Relaxed structures: amorphous Fe50Co25P25

A learned potential made each cell by melting and quenching, and DFT then relaxed it at 0 K.

A cell of the glass, with its volume free (25 Co, 50 Fe and 25 P atoms), relaxed in r2SCAN:
100
Lattice="10.4898 0 0 0 10.4898 0 0 0 10.4898" pbc="T T T"
Fe 10.314 2.044 0.223
P 0.294 6.143 0.17
Co 4.042 7.506 0.172
Fe 6.035 2.718 0.311
Fe 3.351 3.629 0.327
P 5.8 0.463 0.443
Fe 7.225 4.95 0.517
Fe 7.16 9.114 0.732
P 9.456 9.974 0.847
Fe 8.696 6.766 0.869
Co 7.945 1.052 1.199
Co 3.877 1.425 1.22
P 4.215 5.623 1.355
Fe 1.723 0.151 1.537
Co 9.581 4.365 1.543
Co 2.038 6.165 1.482
Fe 6.201 7.028 1.586
P 2.503 8.359 1.589
Co 0.283 8.374 1.657
Co 1.636 2.548 1.804
Fe 4.358 9.632 1.955
Fe 7.416 3.226 2.24
P 5.08 2.946 2.419
P 1.039 4.486 2.633
Fe 8.319 8.143 2.738
Fe 3.32 4.251 2.935
Co 4.006 7.272 2.925
Co 9.616 10.406 2.92
Fe 5.853 0.843 3.016
Co 9.751 2.465 2.972
Co 5.688 5.074 3.014
Fe 7.968 5.619 2.991
Fe 10.351 6.428 3.013
P 6.268 8.988 3.021
P 0.889 1.002 3.44
Fe 3.229 1.141 3.5
P 8.018 1.278 3.537
Co 2.116 9.259 3.621
P 10.222 8.516 3.918
Fe 1.517 2.972 4.303
Fe 9.874 4.395 4.395
Co 1.759 5.545 4.507
Fe 6.272 7.324 4.476
Co 4.563 9.364 4.528
Fe 7.629 3.467 4.579
Co 5.06 3.254 4.714
Fe 8.082 9.585 4.734
Co 4.285 5.756 4.932
P 2.988 7.593 4.907
Fe 8.591 6.863 5.001
P 4.831 0.998 5.144
P 6.477 5.222 5.217
Co 0.083 10.14 5.305
Co 6.935 1.176 5.467
P 3.113 4.063 5.622
Fe 9.539 2.213 5.668
Fe 0.95 7.831 5.696
P 1.15 1.416 5.77
P 0.125 5.882 6.027
Fe 2.508 9.866 6.041
Co 3.152 1.972 6.062
Fe 4.672 7.859 6.426
Co 6.749 9.113 6.539
Fe 0.918 3.789 6.7
Fe 8.741 4.831 6.722
P 7.542 2.782 6.795
Fe 8.839 0.132 6.907
Fe 2.539 6.029 6.886
Co 5.352 2.473 7.049
Fe 6.709 6.5 7.101
Fe 4.676 10.418 7.079
Fe 4.818 4.991 7.219
Fe 8.875 7.861 7.217
Fe 0.508 9.16 7.755
Fe 0.704 1.203 7.898
Fe 2.968 3.53 8.128
Fe 2.835 8.215 8.07
Fe 6.765 0.899 8.205
Fe 9.273 2.573 8.154
Fe 0.353 6.573 8.247
P 2.617 0.033 8.333
P 4.735 7.025 8.527
Co 7.134 3.981 8.621
P 7.589 9.272 8.616
P 8.339 6.022 8.708
P 5.058 3.342 8.964
P 0.913 3.292 9.058
Fe 4.423 1.243 9.225
Fe 5.325 9.321 9.17
Fe 9.012 0.447 9.304
Fe 2.573 5.736 9.315
Fe 9.61 4.515 9.605
Fe 6.792 7.342 9.584
Fe 9.423 8.319 9.675
Fe 5.082 5.309 9.866
Co 2.141 1.643 9.954
Fe 1.53 7.952 9.983
Co 0.701 10.148 9.968
P 8.224 2.824 10.32
Co 3.195 9.827 10.33

A cell of the glass, with its volume free (25 Co, 50 Fe and 25 P atoms), relaxed in r2SCAN:
100
Lattice="10.4829 0 0 0 10.4829 0 0 0 10.4829" pbc="T T T"
Co 6.256 8.167 0.007
Co 3.831 3.937 0.372
Co 7.408 2.061 0.577
P 10.141 5.671 0.557
P 4.304 7.145 0.637
Fe 8.211 6.956 0.678
Co 1.949 10.018 0.672
Fe 4.852 1.639 0.812
Fe 8.198 4.495 0.924
Co 0.266 7.811 0.915
P 6.004 3.741 1.095
Fe 2.098 5.884 1.065
P 10.28 9.956 1.06
P 6.83 10.425 1.191
Fe 4.699 9.546 1.339
P 9.245 2.594 1.647
Fe 0.733 1.575 1.653
P 2.337 3.24 1.769
Fe 0.245 4.159 1.975
Fe 8.706 0.536 2.196
Co 4.171 5.725 2.273
Fe 2.798 8.229 2.268
Fe 3.084 0.783 2.412
P 6.998 7.43 2.458
Co 8.961 8.476 2.471
Fe 4.562 3.293 2.748
Fe 8.842 5.858 2.913
Fe 0.703 6.802 3.049
Fe 0.805 9.529 2.983
Fe 6.411 5.225 3.148
Fe 5.651 1.166 3.199
Fe 7.461 2.826 3.176
Co 6.699 9.495 3.249
Co 2.207 4.64 3.468
P 4.428 9.596 3.559
P 1.216 1.229 3.801
Fe 9.76 2.512 3.907
P 2.984 6.687 3.909
Fe 5.24 7.383 3.946
P 0.056 4.659 4.116
P 8.013 0.635 4.224
P 9.708 8.387 4.49
Fe 3.768 2.096 4.652
P 5.95 3.498 4.736
Fe 4.138 4.858 4.731
Fe 7.658 7.325 4.665
Fe 2.636 10.286 4.761
Co 8.098 4.572 4.979
Co 1.473 8.114 4.989
Fe 10.239 10.456 5.066
Co 9.87 6.417 5.254
Fe 6.536 1.528 5.595
Fe 1.695 5.742 5.635
Co 5.11 10.004 5.612
Co 0.956 1.967 5.864
Fe 3.804 7.671 5.916
Fe 8.873 1.935 6.05
Fe 6.015 5.657 5.957
Fe 7.904 9.71 6.008
Co 2.516 3.52 6.174
P 6.127 8.082 6.247
Fe 10.047 4.203 6.324
Co 4.989 3.204 6.709
P 1.649 9.595 6.678
Fe 3.317 1.092 6.794
Co 10.16 8.463 6.764
Fe 3.613 5.506 7.026
Fe 8.05 6.392 6.957
Fe 7.472 3.721 7.222
P 10.412 6.368 7.403
Co 10.459 0.428 7.461
P 5.555 1.114 7.539
Co 2.107 7.58 7.616
Co 1.359 4.728 7.909
Fe 4.413 9.4 7.929
Fe 7.852 1.099 8.13
Co 10.001 2.785 8.122
P 1.553 2.111 8.152
Fe 5.177 7.102 8.157
P 5.332 4.776 8.296
Fe 6.982 8.762 8.291
P 8.99 9.64 8.27
Fe 3.365 3.467 8.552
Fe 2.207 10.454 8.605
Co 9.21 5.044 8.946
Fe 9.193 7.543 9.025
Fe 5.836 2.83 9.248
P 7.296 6.394 9.169
Fe 0.507 9.037 9.277
P 8.267 3.083 9.368
Co 3.259 5.841 9.353
Co 0.936 6.447 9.454
Fe 6.051 0.161 9.563
Fe 10.378 1.107 9.86
Fe 2.7 8.157 9.959
P 3.844 10.473 10
Fe 1.124 3.83 10.127
Fe 2.514 1.82 10.322
Fe 5.685 5.585 10.382
Co 8.47 9.538 10.434

A cell of the glass, with its volume free (25 Co, 50 Fe and 25 P atoms), relaxed in r2SCAN:
100
Lattice="10.4729 0 0 0 10.4729 0 0 0 10.4729" pbc="T T T"
P 1.922 7.796 0.002
Fe 5.471 2.422 0.121
P 0.086 0.096 0.157
Fe 1.265 1.974 0.444
P 6.948 0.876 0.456
P 9.725 5.631 0.584
Co 6.41 9.139 0.616
Fe 8.712 7.875 0.692
P 3.526 1.455 0.785
Co 9.119 1.712 0.763
Co 7.548 5.51 0.859
P 5.706 4.304 1.142
Fe 5.3 6.597 1.206
Fe 2.716 9.835 1.262
Fe 3.059 3.604 1.351
Fe 0.436 8.6 1.5
Fe 1.37 5.564 1.81
Fe 2.935 7.505 2.049
Fe 7.123 2.728 2.096
Fe 9.533 3.806 2.131
P 4.857 8.744 2.095
Fe 5.207 0.511 2.196
Fe 7.978 10.256 2.187
Fe 0.218 0.336 2.404
Co 7.152 7.635 2.387
P 1.229 3.175 2.478
P 3.765 5.372 2.52
Co 9.433 6.394 2.552
Fe 2.589 1.192 2.854
Fe 4.766 2.799 2.892
P 8.91 1.731 3.035
Fe 6.755 5.079 3.094
Fe 9.319 8.691 3.356
P 1.26 8.044 3.481
Fe 4.917 7.229 3.81
Fe 3.445 9.454 3.912
Fe 6.318 9.359 4.011
Fe 6.856 1.228 4.079
Fe 0.425 4.723 4.123
Fe 0.304 2.042 4.224
Co 2.665 3.231 4.226
P 8.728 5.24 4.211
Fe 2.393 6.153 4.176
Co 4.626 4.902 4.479
Co 7.635 7.035 4.628
Co 0.978 9.993 4.564
P 6.093 3.363 4.665
Fe 9.042 0.245 4.823
Fe 8.458 3.138 4.915
Co 10.325 6.972 4.867
Fe 4.625 0.904 4.951
P 2.251 1.222 5.108
P 8.821 8.565 5.621
P 5.894 6.471 5.746
Fe 1.855 8.074 5.799
P 3.015 4.497 5.932
Fe 0.776 3.461 6.127
Fe 4.964 8.79 6.103
Fe 3.685 6.64 6.181
Co 6.886 10.299 6.185
Fe 8.948 5.57 6.423
Fe 6.437 2.236 6.457
Co 0.54 1.014 6.647
P 8.797 1.593 6.649
Fe 1.198 5.854 6.634
Co 2.788 10.146 6.586
Co 3.061 2.333 6.843
Co 5.346 4.57 6.885
Fe 7.381 7.606 7.127
Co 10.108 7.609 7.323
P 0.845 9.479 7.448
Co 4.852 0.781 7.511
Fe 8.994 9.945 7.455
Fe 8.134 3.583 7.642
P 10.29 4.504 7.91
P 6.874 5.566 8.06
Fe 3.156 4.944 8.153
Co 4.887 6.982 8.188
Fe 2.397 7.746 8.174
P 4.13 9.271 8.195
P 5.391 2.871 8.339
Fe 1.24 2.591 8.39
Fe 7.119 1.215 8.559
Co 6.384 9.297 8.569
Fe 2.215 0.454 8.925
Fe 9.585 1.603 8.859
P 8.552 8.229 8.923
Fe 8.843 5.926 8.968
Fe 3.419 2.693 9.334
Fe 0.824 6.092 9.31
Co 0.246 8.799 9.446
Co 5.422 4.842 9.522
Co 6.719 7.136 9.768
Co 4.728 0.187 9.901
Co 10.123 3.77 9.944
Co 8.458 10.11 9.972
Fe 7.693 3.39 10.135
P 1.88 4.16 10.051
Fe 4.199 8.283 10.231
Fe 3.322 5.963 10.357

A cell of the glass, with its volume free (25 Co, 50 Fe and 25 P atoms), relaxed in r2SCAN:
100
Lattice="10.4803 0 0 0 10.4803 0 0 0 10.4803" pbc="T T T"
P 9.68 3.174 0.26
Fe 1.205 9.376 0.322
Fe 2.318 1.232 0.381
Fe 8.164 4.787 0.543
Fe 1.557 6.473 0.574
Fe 7.414 10.332 0.62
Fe 4.924 1.139 0.745
Co 5.679 3.686 0.674
Fe 7.613 2.298 0.84
Fe 3.83 5.43 0.759
P 10.148 7.835 0.814
Fe 9.898 0.81 0.895
P 5.739 8.596 0.946
Fe 1.356 4.01 1.03
Fe 6.193 6.212 1.095
Fe 3.618 9.499 1.195
Co 3.483 3.212 1.672
Fe 10.324 5.921 2.169
P 8.623 9.788 2.388
P 1.498 10.306 2.372
P 5.599 2.344 2.477
Fe 9.507 3.048 2.526
P 8.076 5.95 2.453
Fe 1.468 7.886 2.548
Fe 1.365 2.163 2.556
Fe 4.44 7.558 2.676
Fe 3.52 1.108 2.793
Co 7.208 3.899 2.838
Fe 7.034 8.144 2.757
Co 7.61 1.269 2.903
Fe 4.93 4.741 2.9
Co 2.598 5.669 2.909
Fe 5.647 10.211 3.016
Co 10.072 0.687 3.31
P 0.926 4.323 3.323
Fe 9.238 7.48 3.745
Co 3.266 9.484 3.713
Fe 3.285 3.249 4.157
Fe 9.118 4.785 4.249
Fe 6.609 6.153 4.168
Fe 0.659 9.097 4.475
Fe 8.182 9.747 4.506
Co 5.911 2.401 4.57
P 4.326 6.264 4.568
Fe 1.812 0.757 4.737
Co 2.654 7.497 4.689
Fe 0.536 6.313 4.798
Fe 8.532 2.151 4.936
Fe 0.457 2.829 4.852
Fe 5.286 8.818 5.023
P 7.23 4.056 5.207
P 6.654 0.551 5.311
Fe 4.176 0.968 5.363
Co 5.034 4.503 5.445
P 7.456 7.868 5.371
P 9.999 0.418 5.457
Co 2.48 5.052 5.612
P 2.385 2.515 6.072
Co 3.039 9.568 6.207
P 10.112 4.365 6.253
Fe 8.413 5.998 6.356
P 1.334 7.912 6.394
Fe 9.54 8.358 6.367
Co 5.71 6.761 6.52
Co 8.397 0.174 6.909
Co 7.364 2.369 7.129
Fe 0.762 10.01 7.097
Fe 5.624 0.292 7.227
Fe 10.364 2.091 7.155
Co 3.205 7.195 7.18
Fe 4.583 2.674 7.273
Fe 6.519 4.532 7.267
P 4.102 5.128 7.317
Fe 0.53 6.017 7.43
P 4.836 8.623 7.477
Co 2.214 3.886 7.744
Fe 7.188 8.335 7.752
Co 2.348 1.38 7.931
P 9.148 7.215 8.26
Fe 9.216 4.197 8.368
Fe 2.899 9.571 8.745
Fe 0.981 7.996 8.799
P 7.382 10.379 8.811
Fe 7.353 6.006 8.953
Fe 9.447 9.439 9.007
P 4.164 1.014 9.073
Fe 8.867 1.627 9.099
Co 2.969 5.808 9.099
P 0.709 0.442 9.188
Co 5.228 4.827 9.22
Co 6.239 1.674 9.335
P 7.144 3.602 9.254
Co 0.813 2.706 9.436
P 1.043 4.907 9.354
Fe 5.199 7.187 9.424
Co 5.441 9.646 9.489
Co 3.471 3.122 9.736
Co 9.837 6.142 9.932
P 2.994 7.817 10.113
Fe 7.847 8.019 10.281
